Relaxed structures from a DFT study of an O vacancy near the interface of amorphous Al2O3 on amorphous In3GaZn2O8

They can include metastable forms and reference structures, such as a clean host or a free molecule. Learned potentials proposed many of the starting structures, and made any amorphous part.

A periodic cell (Al52Ga10In30O157Zn20, charge +2), relaxed in HSE06:
269
Lattice="11 0 0 0 11 0 0 0 26.1985" pbc="T T T"
O 0.406 10.168 0.209
O 5.393 7.14 0.272
O 7.47 9.343 0.267
In 8.286 3.373 0.501
In 2.672 3.769 0.652
Zn 3.481 0.412 0.81
O 9.389 5.068 0.925
Ga 5.811 5.375 0.95
O 1.356 7.647 1.004
In 3.473 7.557 1.04
Zn 6.642 10.841 1.032
O 6.083 3.163 1.149
In 9.3 9.043 1.192
O 3.956 5.223 1.382
In 0.207 5.955 1.435
Zn 0.064 2.477 1.624
O 9.213 2.185 1.845
O 3.252 9.726 1.754
O 3.324 2.076 1.955
Zn 1.328 9.8 1.974
O 1.107 4.005 2.242
O 9.509 7.405 2.404
O 5.712 0.102 2.618
O 0.863 0.842 2.57
Zn 8.537 5.657 2.639
O 6.609 5.783 2.619
O 8.796 10.466 2.619
In 5.392 2.165 2.811
O 3.922 7.308 3.073
Zn 4.163 5.207 3.39
Ga 10.303 0.11 3.479
Ga 2.343 1.56 3.516
O 0.629 6.508 3.581
O 0.231 9.454 3.599
In 4.26 9.468 3.615
Zn 8.886 2.694 3.666
O 7.165 1.922 3.994
O 9.482 4.495 4.003
Ga 10.232 7.696 4.129
O 4.809 3.569 4.168
O 6.156 8.904 4.166
In 0.694 4.453 4.312
Zn 2.365 7.107 4.292
In 7.246 10.679 4.298
O 3.424 0.322 4.357
In 6.504 6.897 4.579
O 10.047 1.432 4.667
O 2.714 5.273 4.81
O 1.767 2.62 4.896
O 8.585 7.146 5.019
O 2.954 8.693 5.233
Zn 1.198 9.508 5.374
In 6.31 2.882 5.657
O 6.905 4.997 5.658
O 8.803 10.162 5.683
O 10.876 8.099 5.878
O 6.301 0.485 6.047
Zn 4.285 0.507 6.093
In 8.996 4.969 6.067
O 5.181 6.926 6.226
In 3.101 3.942 6.273
O 0.144 4.882 6.269
Zn 1.173 1.614 6.548
In 9.195 1.02 6.564
O 4.489 2.41 6.592
O 8.116 2.928 6.764
In 8.915 8.389 6.887
O 1.12 10.671 6.87
Zn 0.398 6.585 7.079
In 3.912 8.224 7.129
Zn 5.884 5.484 7.295
O 10.602 2.112 7.487
O 4.313 10.258 7.622
O 9.373 6.389 7.653
O 2.124 2.842 7.78
O 1.808 7.755 7.868
O 7.18 8.725 7.987
In 6.45 10.739 8.042
O 4.175 4.728 8.056
Ga 0.935 9.459 8.216
O 8.369 0.556 8.467
In 4.004 2.515 8.696
O 10.193 9.076 8.759
O 5.952 1.709 8.935
In 7.767 2.781 8.869
O 6.816 4.823 8.905
In 0.342 3.005 9.146
O 4.396 7.979 9.218
Zn 8.627 5.589 9.262
O 9.407 3.835 9.765
Zn 2.228 7.502 9.832
O 1.822 9.625 9.832
In 3.956 10.062 9.848
In 6.547 8.115 9.876
O 3.29 1.027 9.962
In 4.766 5.233 10.022
O 6.068 10.144 10.21
In 9.22 0.126 10.296
O 10.877 1.285 10.34
Ga 10.12 8.055 10.34
O 1.736 3.791 10.425
O 8.479 7.183 10.428
Zn 1.538 0.43 10.646
O 4.558 3.276 10.696
O 0.49 6.921 10.674
Zn 5.905 1.682 10.935
O 7.926 1.715 10.944
O 3.164 6.314 11.054
O 5.98 6.479 11.146
O 9.807 9.509 11.534
Ga 2.93 2.837 11.563
In 9.169 3.012 11.93
In 1.354 5.346 11.89
O 3.709 9.496 11.999
Zn 7.821 6.422 12.181
O 2.085 1.356 12.288
In 4.456 7.448 12.291
O 10.772 4.043 12.527
O 5.322 1.188 12.686
O 7.936 4.577 12.733
O 6.203 8.512 12.737
Zn 5.519 10.303 12.717
O 2.853 4.147 12.845
O 10.005 1.412 13.317
Ga 9.902 8.954 13.316
O 8.674 7.577 13.544
Ga 0.831 1.447 13.583
In 2.451 9.418 13.638
O 0.598 8.374 13.776
O 3.385 7.514 14.01
O 0.883 5.663 14.081
Ga 5.881 1.948 14.225
O 5.595 3.801 14.287
Al 7.363 4.17 14.329
Al 10.958 4.213 14.253
Zn 3.777 4.42 14.399
O 7.679 2.402 14.5
O 1.349 10.942 14.523
In 7.109 8.532 14.597
O 6.352 10.48 14.672
O 0.946 2.856 14.757
O 9.392 9.93 14.835
Al 0.727 7.091 14.997
In 9.148 1.077 15.224
O 9.557 4.415 15.349
O 7.28 5.603 15.45
O 3.069 9.372 15.736
Al 3.621 7.612 15.84
O 4.029 5.755 15.904
O 10.186 7.245 15.91
O 5.239 1.538 15.964
O 5.617 7.653 15.95
Al 8.952 5.969 16.058
Al 1.809 10.519 16.211
Al 6.153 0.044 16.3
O 3.01 3.514 16.285
O 1.914 6.889 16.256
Al 9.742 8.957 16.306
Al 5.73 5.834 16.428
Al 1.236 2.628 16.514
O 8.06 8.441 16.631
O 10.404 2.032 16.719
Al 2.38 5.191 16.7
O 7.823 0.389 16.815
O 2.067 1.12 16.852
O 0.286 9.713 16.899
Al 4.531 2.853 16.952
O 0.686 4.319 17.047
Al 9.775 3.628 17.25
O 5.694 4.172 17.267
O 5.509 9.839 17.415
Al 6.517 8.248 17.489
O 8.89 5.214 17.683
O 8.028 2.915 17.778
O 3.853 7.725 17.872
O 6.585 6.394 17.992
Al 7.233 4.457 18.129
O 2.582 10.262 18.227
Al 7.899 1.271 18.33
Al 4.056 9.388 18.278
O 4.174 2.024 18.456
O 2.561 5.296 18.456
Al 0.823 9.618 18.618
Al 2.518 1.128 18.659
O 1.431 2.573 18.769
Al 2.686 6.956 18.948
Al 1.095 4.373 19.03
O 10.207 3.516 19.113
O 6.447 0.673 19.217
O 1.325 8.028 19.178
O 6.782 8.533 19.25
O 10.132 9.114 19.23
O 9.302 0.924 19.358
O 0.067 5.782 19.434
O 0.767 0.219 19.491
Al 10.866 1.881 19.456
Al 7.187 6.809 19.698
Al 9.427 5.075 19.795
O 7.452 4.74 19.893
Al 10.641 7.462 19.867
Al 5.014 1.594 19.957
O 8.905 6.828 19.993
O 4.479 9.379 20.1
Al 6.33 10.003 20.223
Al 9.455 10.381 20.215
O 3.263 0.928 20.411
O 3.405 6.78 20.566
O 1.886 4.288 20.901
O 5.935 6.42 20.935
O 5.847 2.862 21.026
O 7.923 10.25 21.007
O 0.439 1.912 21.238
Al 0.973 0.205 21.321
Al 4.788 7.773 21.274
O 5.448 0.361 21.41
Al 6.181 4.689 21.383
Al 3.743 10.506 21.365
O 9.813 4.651 21.531
O 0.082 7.457 21.587
O 2.079 9.827 21.591
Al 2.924 5.495 21.676
O 10.428 10.454 21.664
O 6.09 8.837 21.92
Al 1.33 3.123 22.078
Al 6.479 1.639 22.209
O 4.39 4.676 22.381
Al 1.615 8.083 22.365
Al 10.981 5.788 22.472
O 8.201 2.091 22.625
O 3.596 8.142 22.632
Al 7.51 9.559 22.559
Al 8.851 3.753 22.676
O 7.314 4.692 22.805
O 1.772 6.263 22.776
O 2.737 2.434 23.02
O 0.459 4.013 23.296
O 8.963 9.049 23.361
Al 10.498 10.089 23.361
O 7.051 0.053 23.508
O 0.957 0.391 23.499
Al 4.185 3.341 23.521
O 3.835 10.754 23.479
O 5.461 2.039 23.666
O 9.713 6.138 23.723
O 0.652 8.763 23.825
Al 2.546 0.924 23.92
Al 3.842 8.962 24.115
Al 8.344 1.171 24.186
Al 5.454 0.088 24.332
Al 7.912 5.386 24.393
Al 9.297 7.671 24.367
O 9.135 3.872 24.496
O 9.77 0.269 24.553
O 7.615 7.142 24.727
O 5.463 9.278 24.696
Al 10.938 3.931 24.969
O 4.17 3.423 25.288
Al 0.405 0.689 25.39
O 2.772 8.556 25.372
O 7.446 1.857 25.497
O 2.251 0.99 25.612
Al 6.493 8.162 25.625
Al 0.946 8.555 25.642
Al 5.727 2.532 25.692
O 6.833 4.722 25.658
O 0.01 2.361 25.809
O 10.18 7.978 25.82
O 1.102 4.865 25.915
O 5.194 0.746 25.96

A periodic cell (Al52Ga10In30O157Zn20, charge +2), relaxed in HSE06:
269
Lattice="11 0 0 0 11 0 0 0 26.1985" pbc="T T T"
O 0.502 10.242 0.168
O 5.339 7.009 0.285
O 7.348 9.293 0.271
In 8.263 3.395 0.44
O 9.757 4.898 0.401
In 2.661 3.632 0.627
Zn 3.457 0.362 0.805
Zn 6.788 0.02 0.919
Ga 5.752 5.255 0.968
In 3.431 7.513 1.045
O 6.021 3.122 1.087
O 1.298 7.713 1.063
In 9.164 8.912 1.173
O 3.906 5.132 1.445
In 0.271 5.912 1.437
Zn 10.995 2.457 1.674
O 3.221 9.697 1.758
O 9.118 2.256 1.863
O 3.319 2.015 2.007
Zn 1.282 9.749 1.951
O 1.063 3.954 2.304
O 9.519 7.234 2.319
O 5.773 0.078 2.536
O 0.817 0.801 2.604
O 6.585 5.715 2.64
O 8.777 10.407 2.559
In 5.376 2.128 2.781
Zn 8.452 5.727 2.981
O 3.921 7.277 3.083
Zn 4.07 5.093 3.389
Ga 10.262 0.05 3.46
Ga 2.313 1.515 3.529
O 0.62 6.471 3.598
O 0.167 9.385 3.589
In 4.229 9.449 3.584
Zn 8.831 2.649 3.691
O 7.118 1.887 4.008
O 9.457 4.439 4.035
Ga 10.223 7.662 4.086
O 4.776 3.497 4.187
O 6.093 8.888 4.218
In 0.671 4.409 4.333
Zn 2.364 7.065 4.284
In 7.193 10.659 4.257
O 3.418 0.283 4.357
In 6.36 6.861 4.569
O 9.982 1.363 4.659
O 2.681 5.233 4.839
O 1.738 2.566 4.923
O 8.523 7.082 4.864
O 2.903 8.664 5.224
Zn 1.141 9.45 5.359
O 8.741 10.107 5.649
In 6.256 2.84 5.66
O 6.867 4.965 5.665
O 10.797 8.047 5.866
Zn 4.263 0.469 6.084
O 6.28 0.46 6.055
In 8.953 4.865 6.109
O 5.103 6.861 6.235
In 3.057 3.886 6.288
O 0.101 4.825 6.293
In 9.145 0.954 6.557
Zn 1.122 1.566 6.551
O 4.449 2.363 6.617
O 8.07 2.883 6.766
In 8.844 8.341 6.838
O 1.041 10.624 6.845
Zn 0.34 6.545 7.06
In 3.845 8.185 7.105
Zn 5.836 5.429 7.3
O 10.543 2.07 7.476
O 9.281 6.353 7.614
O 4.279 10.214 7.611
O 2.074 2.79 7.791
O 1.745 7.716 7.845
O 7.121 8.693 7.958
In 6.407 10.711 8.042
O 4.126 4.68 8.067
Ga 0.859 9.414 8.189
O 8.327 0.509 8.471
In 3.962 2.474 8.705
O 10.121 9.024 8.723
In 7.731 2.739 8.87
O 6.764 4.79 8.916
O 5.918 1.667 8.959
In 0.301 2.971 9.132
O 4.347 7.922 9.18
Zn 8.581 5.551 9.256
O 9.369 3.804 9.742
Zn 2.157 7.48 9.816
In 6.489 8.042 9.826
O 1.755 9.587 9.797
In 3.886 10.008 9.795
O 3.252 0.974 9.941
In 4.7 5.22 10.025
O 6.003 10.059 10.24
In 9.189 0.104 10.301
O 10.85 1.251 10.322
Ga 10.056 8.02 10.309
O 1.698 3.754 10.421
O 8.417 7.144 10.413
Zn 1.506 0.395 10.628
O 0.421 6.878 10.628
O 4.509 3.257 10.694
O 7.893 1.693 10.945
Zn 5.875 1.766 10.966
O 3.107 6.309 11.041
O 5.915 6.467 11.163
O 9.768 9.47 11.507
Ga 2.886 2.817 11.573
In 9.127 2.986 11.943
In 1.32 5.329 11.86
O 3.635 9.459 11.944
Zn 7.774 6.4 12.188
O 2.072 1.307 12.277
In 4.395 7.434 12.303
Zn 5.519 10.278 12.389
O 10.719 4.048 12.495
O 5.305 1.124 12.665
O 7.861 4.543 12.706
O 2.847 4.149 12.824
O 6.133 8.528 12.761
O 10.001 1.373 13.276
Ga 9.902 8.912 13.287
O 8.627 7.579 13.525
Ga 0.812 1.418 13.565
In 2.469 9.478 13.665
O 0.614 8.401 13.75
O 0.865 5.683 14.004
O 3.351 7.557 14.023
Al 10.95 4.231 14.211
Ga 5.928 1.742 14.261
O 5.554 3.627 14.271
Al 7.269 4.102 14.289
Zn 3.775 4.276 14.405
O 7.699 2.363 14.468
In 7.088 8.636 14.563
O 1.36 10.978 14.59
O 0.994 2.885 14.659
O 6.485 10.648 14.707
O 9.42 9.912 14.799
Al 0.764 7.093 14.951
In 9.141 1.029 15.192
O 9.571 4.431 15.317
O 7.24 5.535 15.411
Al 3.627 7.627 15.842
O 3.067 9.394 15.768
O 4.046 5.745 15.866
O 10.213 7.233 15.851
O 5.62 7.654 15.914
Al 8.921 5.994 15.986
O 5.284 1.52 16.065
O 1.931 6.876 16.225
O 3.042 3.486 16.287
Al 9.769 8.936 16.261
Al 1.805 10.53 16.291
Al 6.249 0.071 16.389
Al 1.233 2.631 16.396
Al 5.73 5.834 16.414
O 8.085 8.386 16.54
O 10.411 2.073 16.588
Al 2.458 5.203 16.681
O 7.937 0.348 16.882
O 1.996 1.155 16.938
O 0.739 4.325 16.941
Al 4.537 2.816 17.025
O 0.263 9.7 16.962
Al 9.687 3.613 17.137
O 5.657 4.181 17.308
Al 6.552 8.243 17.432
O 5.538 9.812 17.36
O 8.874 5.231 17.613
O 8.009 2.919 17.693
O 3.852 7.731 17.868
O 6.609 6.41 17.964
Al 7.231 4.473 18.101
Al 4.08 9.413 18.247
O 2.571 10.258 18.235
Al 7.965 1.306 18.356
O 4.13 1.97 18.538
O 2.53 5.313 18.465
Al 2.463 1.15 18.743
Al 0.835 9.621 18.687
Al 0.971 4.42 18.76
O 1.488 2.697 18.933
O 10.197 3.538 18.982
Al 2.724 6.962 18.997
O 6.953 8.589 19.137
O 6.477 0.709 19.169
O 1.326 7.996 19.203
O 9.38 1.038 19.391
O 0.042 5.743 19.439
O 10.212 9.141 19.435
O 0.804 0.311 19.49
Al 10.921 2.003 19.572
Al 7.264 6.881 19.663
Al 9.396 5.023 19.793
O 7.499 4.69 19.854
Al 10.691 7.423 19.934
Al 5.015 1.54 20.009
O 4.616 9.45 19.988
O 8.958 6.797 20.064
Al 6.467 10.04 20.162
Al 9.574 10.521 20.296
O 3.15 0.831 20.58
O 3.467 6.9 20.606
O 5.954 6.408 20.784
O 5.783 2.884 21.027
O 8.014 10.473 21.017
Al 4.971 7.897 21.075
Al 1.207 0.344 21.294
O 0.581 2.064 21.317
Al 6.184 4.712 21.337
O 5.496 0.361 21.401
O 9.755 4.447 21.505
O 1.64 4.839 21.6
O 6.467 8.732 21.624
O 2.031 9.777 21.617
Al 3.812 10.379 21.578
O 0.259 7.201 21.672
O 10.582 10.656 21.706
Al 3.051 5.812 21.922
Al 6.379 1.678 22.266
Al 1.314 3.273 22.342
O 4.457 4.831 22.44
Al 10.892 5.541 22.419
Al 1.454 8.265 22.404
O 4.156 8.77 22.391
Al 7.601 9.629 22.498
O 8.114 1.975 22.664
Al 8.734 3.638 22.688
O 7.292 4.712 22.757
O 2.77 2.623 23.13
O 2.6 7.031 23.162
O 9.048 9.123 23.294
O 3.854 0.024 23.441
Al 10.541 10.267 23.395
O 0.343 4.104 23.538
O 1.02 0.507 23.645
Al 4.255 3.495 23.579
O 9.668 6.144 23.646
O 6.93 10.916 23.624
O 5.595 2.324 23.715
O 0.58 8.857 23.843
Al 2.618 1.093 24.027
Al 3.729 8.245 23.99
Al 8.232 1.083 24.248
Al 9.312 7.712 24.289
O 8.989 3.792 24.448
Al 7.946 5.393 24.362
Al 5.303 10.675 24.38
O 9.75 0.34 24.59
O 7.634 7.164 24.687
O 5.277 8.932 24.667
Al 10.783 4.103 25.248
O 4.202 3.467 25.341
Al 0.425 0.802 25.427
O 2.737 8.49 25.378
Al 5.669 2.394 25.626
Al 6.444 8.042 25.642
O 2.271 1.255 25.726
O 7.415 1.664 25.674
O 6.928 4.807 25.732
Al 0.926 8.614 25.653
O 10.155 8.036 25.783
O 5.118 0.621 25.874
O 10.94 2.421 25.903
O 1.279 4.902 25.957

A periodic cell (Al52Ga10In30O157Zn20, charge +1, net moment 1 μB), relaxed in HSE06:
269
Lattice="11 0 0 0 11 0 0 0 26.1985" pbc="T T T"
O 0.317 10.045 0.205
O 7.53 9.442 0.291
In 8.24 3.508 0.398
O 5.4 7.106 0.367
In 2.539 3.72 0.68
Zn 6.961 0.236 0.826
Zn 3.608 0.324 0.785
O 9.176 5.185 0.994
Ga 5.687 5.26 1.026
O 6.011 3.224 1.133
In 3.398 7.435 1.136
O 1.27 7.688 1.125
In 9.391 9.077 1.106
O 3.828 5.204 1.425
In 0.064 5.976 1.432
Zn 0.041 2.357 1.63
O 9.167 2.239 1.706
O 3.258 9.647 1.748
O 3.292 2.02 1.923
Zn 1.321 9.735 1.959
O 1.008 3.944 2.271
O 5.853 0.136 2.413
O 9.466 7.459 2.398
O 0.861 0.764 2.595
O 8.853 10.496 2.578
O 6.494 5.746 2.681
Zn 8.433 5.717 2.725
In 5.361 2.126 2.768
O 3.91 7.251 3.153
Zn 4.126 5.169 3.437
Ga 10.308 0.055 3.548
Ga 2.346 1.523 3.493
Zn 8.872 2.7 3.544
O 0.574 6.474 3.601
O 0.24 9.413 3.633
In 4.238 9.43 3.599
O 7.158 1.951 3.948
O 9.423 4.494 4.008
Ga 10.204 7.702 4.113
O 4.755 3.507 4.158
O 6.128 8.931 4.168
In 7.246 10.7 4.165
O 3.53 0.335 4.293
In 0.643 4.41 4.316
Zn 2.308 7.078 4.32
O 10.036 1.481 4.617
In 6.428 6.913 4.591
O 2.665 5.245 4.836
O 1.77 2.568 4.893
O 8.534 7.141 4.988
O 2.926 8.684 5.229
Zn 1.169 9.47 5.398
In 6.301 2.883 5.615
O 8.838 10.177 5.573
O 6.851 5.001 5.658
O 10.834 8.076 5.887
O 6.348 0.49 5.997
Zn 4.326 0.509 6.056
In 8.953 4.97 6.057
In 3.09 3.894 6.26
O 0.103 4.853 6.278
O 5.146 6.932 6.252
In 9.15 1.049 6.493
Zn 1.157 1.585 6.541
O 4.505 2.399 6.601
O 8.1 2.949 6.747
In 8.887 8.406 6.835
O 1.141 10.65 6.873
Zn 0.362 6.564 7.08
In 3.881 8.246 7.127
Zn 5.85 5.469 7.302
O 10.587 2.06 7.486
O 9.337 6.404 7.632
O 4.317 10.275 7.595
O 2.118 2.81 7.772
O 1.778 7.753 7.863
O 7.173 8.731 7.948
In 6.442 10.749 8.007
O 4.157 4.71 8.073
Ga 0.926 9.462 8.231
O 8.364 0.55 8.405
In 4.006 2.517 8.702
O 10.177 9.121 8.779
O 5.956 1.708 8.927
In 7.771 2.774 8.851
O 6.809 4.821 8.906
In 0.352 2.998 9.124
Zn 8.624 5.588 9.248
O 4.378 8.006 9.21
O 9.419 3.835 9.722
Zn 2.243 7.509 9.821
In 6.551 8.125 9.848
O 1.831 9.629 9.836
In 3.97 10.074 9.855
O 3.298 1.028 9.965
In 4.783 5.219 10.038
In 9.254 0.098 10.21
O 6.082 10.151 10.166
O 10.89 1.284 10.325
Ga 10.124 8.058 10.341
O 1.775 3.78 10.399
O 8.48 7.192 10.405
O 0.495 6.916 10.637
Zn 1.549 0.436 10.655
O 4.582 3.265 10.705
Zn 5.936 1.654 10.928
O 7.956 1.689 10.894
O 3.18 6.326 11.05
O 5.981 6.508 11.129
O 9.819 9.516 11.521
Ga 2.953 2.84 11.572
In 9.185 2.989 11.896
In 1.38 5.346 11.856
O 3.719 9.53 12.015
Zn 7.831 6.427 12.161
O 2.1 1.361 12.294
In 4.464 7.477 12.291
O 10.814 4.012 12.447
O 5.351 1.216 12.695
O 7.946 4.569 12.655
O 6.207 8.534 12.739
O 2.886 4.162 12.845
Zn 5.513 10.327 12.799
O 10.021 1.417 13.302
Ga 9.909 8.975 13.307
O 8.683 7.594 13.517
Ga 0.841 1.46 13.587
In 2.459 9.449 13.66
O 0.612 8.402 13.756
O 0.858 5.692 14.012
O 3.398 7.532 14.015
Ga 5.904 2.032 14.213
Al 10.945 4.232 14.171
O 5.67 3.877 14.274
Al 7.5 4.214 14.319
Zn 3.842 4.479 14.381
O 7.71 2.418 14.467
In 7.119 8.52 14.604
O 1.362 10.977 14.556
O 0.944 2.899 14.728
O 6.353 10.465 14.689
O 9.418 9.946 14.829
Al 0.737 7.103 14.962
O 9.464 4.477 15.119
In 9.151 1.088 15.209
O 7.285 5.688 15.401
O 3.055 9.384 15.738
O 5.257 1.578 15.94
O 4.048 5.776 15.919
O 10.198 7.267 15.88
Al 3.629 7.634 15.856
Al 8.974 5.976 15.991
O 5.617 7.686 15.962
O 1.914 6.879 16.226
Al 6.155 0.073 16.304
O 3.017 3.534 16.278
Al 9.758 8.977 16.309
Al 1.817 10.542 16.257
Al 5.761 5.866 16.414
Al 1.228 2.65 16.479
O 8.071 8.488 16.63
O 10.398 2.07 16.677
Al 2.385 5.197 16.705
O 7.836 0.415 16.796
O 2.054 1.157 16.885
Al 4.55 2.884 16.949
O 0.287 9.738 16.932
O 0.666 4.313 17.055
O 5.734 4.197 17.245
Al 9.792 3.6 17.366
O 5.497 9.867 17.415
Al 6.529 8.292 17.493
O 8.91 5.191 17.586
O 8.053 2.914 17.814
O 3.845 7.763 17.881
O 6.623 6.426 17.98
Al 7.272 4.478 18.112
O 2.584 10.286 18.231
Al 7.929 1.261 18.336
Al 4.07 9.42 18.335
O 4.204 2.059 18.449
O 2.553 5.311 18.459
Al 2.551 1.16 18.7
Al 0.826 9.636 18.664
O 1.436 2.579 18.845
Al 2.692 6.972 18.955
Al 1.111 4.377 19.08
O 6.473 0.671 19.173
O 10.209 3.508 19.175
O 1.321 8.024 19.173
O 6.802 8.575 19.253
O 10.14 9.106 19.262
O 9.33 0.912 19.365
O 0.061 5.77 19.474
O 0.767 0.199 19.589
Al 10.89 1.868 19.552
Al 7.211 6.852 19.684
O 7.485 4.759 19.877
Al 9.44 5.058 19.921
Al 10.658 7.46 19.905
Al 5.063 1.608 19.957
O 8.92 6.824 20.02
O 4.516 9.409 20.145
Al 6.372 10.055 20.261
Al 9.487 10.379 20.251
O 3.34 0.933 20.396
O 3.412 6.807 20.559
O 1.876 4.326 20.931
O 5.925 6.437 20.876
O 5.828 2.921 20.998
O 7.963 10.246 21.047
O 0.435 1.902 21.294
Al 6.182 4.693 21.289
Al 4.811 7.817 21.263
O 5.559 0.435 21.379
Al 0.95 0.182 21.468
Al 3.802 10.565 21.458
O 9.819 4.655 21.613
O 0.119 7.458 21.627
O 2.117 9.826 21.601
Al 2.921 5.548 21.692
O 10.406 10.397 21.738
O 6.13 8.844 21.972
Al 1.354 3.112 22.093
Al 6.479 1.748 22.298
O 4.352 4.742 22.43
Al 1.661 8.152 22.41
Al 0.062 5.773 22.505
O 3.643 8.126 22.645
Al 7.532 9.621 22.63
O 8.128 2.352 22.695
O 7.163 4.904 22.819
O 1.817 6.316 22.828
O 2.736 2.406 23.015
Al 8.823 4.156 22.993
O 0.593 4.05 23.335
O 3.969 10.903 23.287
O 0.992 0.403 23.443
Al 10.414 10.005 23.433
Al 4.095 3.392 23.549
O 8.929 8.919 23.46
O 7.027 0.123 23.552
O 5.531 2.365 23.697
O 9.73 5.896 23.728
Al 2.626 0.838 23.88
O 0.702 8.803 23.87
Al 8.515 1.524 24.244
Al 6.479 5.783 24.194
Al 4.111 8.016 24.289
Al 5.412 10.871 24.328
Al 9.179 7.395 24.387
O 9.8 0.333 24.555
O 9.32 3.37 24.611
O 7.456 7.136 24.788
O 5.379 9.146 24.805
Al 0.061 3.802 24.972
O 3.961 3.376 25.325
Al 0.511 0.576 25.353
O 2.769 8.027 25.362
O 6.444 4.63 25.506
O 2.334 0.57 25.553
O 7.431 1.804 25.638
Al 5.654 2.591 25.594
Al 0.939 8.391 25.629
O 5.171 0.771 25.835
O 10.175 7.778 25.774
Al 6.508 8.232 25.826
O 0.444 2.29 25.863
O 0.981 4.911 25.985
